Relaxed structures from a DFT study of a free-standing (010) film of 6 cation layers cut from polar orthorhombic (Pca21) ZrO2; polar axis c, with 1 NH3 taken up on each face per 27 Å² cell

They can include metastable forms, forms that only their symmetry keeps from distorting, and reference structures, such as a clean host or a free molecule. Many lattices were held, and may come from another functional. Learned potentials proposed many of the starting structures, and made any amorphous part.

A film (6 H, 2 N, 24 O and 12 Zr atoms), relaxed in r2SCAN+rVV10:
44
Lattice="5.0847 0 0 0 5.2732 0 0 0 32" pbc="T T F"
H 3.788 3.121 7.007
H 0.196 3.073 7.69
N 4.329 3.428 7.807
H 4.328 4.457 7.886
O 4.507 0.752 8.84
O 1.942 1.771 8.799
Zr 3.639 2.317 9.758
Zr 1.09 0.337 9.906
O 2.398 4.067 10.648
O 4.937 3.864 10.704
O 2.426 1.325 11.273
O 4.966 1.362 11.254
Zr 1.145 2.876 12.119
Zr 3.683 5.07 12.112
O 3.038 3.341 13.084
O 0.508 4.633 13.076
O 3.078 0.688 13.871
O 0.528 2 13.87
Zr 1.178 0.209 14.827
Zr 3.719 2.476 14.828
O 4.99 3.911 15.782
O 2.446 4.05 15.784
O 4.99 1.274 16.212
O 2.446 1.413 16.21
Zr 1.178 2.845 17.167
Zr 3.719 5.112 17.167
O 3.078 3.324 18.123
O 0.528 4.636 18.126
O 3.038 0.705 18.911
O 0.508 1.996 18.919
Zr 1.146 0.239 19.876
Zr 3.683 2.432 19.883
O 2.426 3.961 20.723
O 4.967 3.997 20.742
O 4.938 1.226 21.291
O 2.399 1.429 21.348
Zr 1.091 2.972 22.09
Zr 3.641 4.952 22.239
O 4.507 3.386 23.155
O 1.943 4.408 23.197
H 4.343 1.81 24.116
N 4.347 0.781 24.188
H 0.216 0.427 24.292
H 3.816 0.469 24.993

A film (6 H, 2 N, 24 O and 12 Zr atoms), relaxed in r2SCAN+rVV10:
44
Lattice="5.0847 0 0 0 5.2732 0 0 0 31.9" pbc="T T F"
H 3.78 3.127 7.012
H 0.204 3.072 7.656
N 4.341 3.425 7.801
H 4.346 4.454 7.89
O 4.552 0.739 8.834
O 1.986 1.751 8.798
Zr 3.683 2.3 9.753
Zr 1.134 0.32 9.904
O 2.442 4.05 10.645
O 4.981 3.846 10.699
O 2.469 1.308 11.27
O 5.008 1.343 11.251
Zr 1.188 2.857 12.117
Zr 3.726 5.051 12.108
O 3.08 3.322 13.08
O 0.55 4.614 13.072
O 3.119 0.666 13.869
O 0.569 1.98 13.865
Zr 1.218 0.188 14.823
Zr 3.758 2.458 14.823
O 5.03 3.888 15.778
O 2.485 4.032 15.785
O 5.028 1.254 16.208
O 2.484 1.399 16.203
Zr 1.214 2.827 17.165
Zr 3.757 5.097 17.162
O 3.102 3.311 18.134
O 0.567 4.616 18.121
O 3.069 0.684 18.889
O 0.527 1.974 18.918
Zr 1.174 0.23 19.879
Zr 3.717 2.42 19.879
O 2.412 3.978 20.746
O 4.947 3.978 20.73
O 2.475 1.341 21.288
O 5.021 1.312 21.36
Zr 1.197 2.954 22.086
Zr 3.745 4.948 22.256
O 2.793 3.451 23.205
O 0.27 4.3 23.239
H 3.224 1.949 24.069
N 3.296 0.924 24.204
H 2.413 0.564 24.561
H 4.008 0.693 24.888
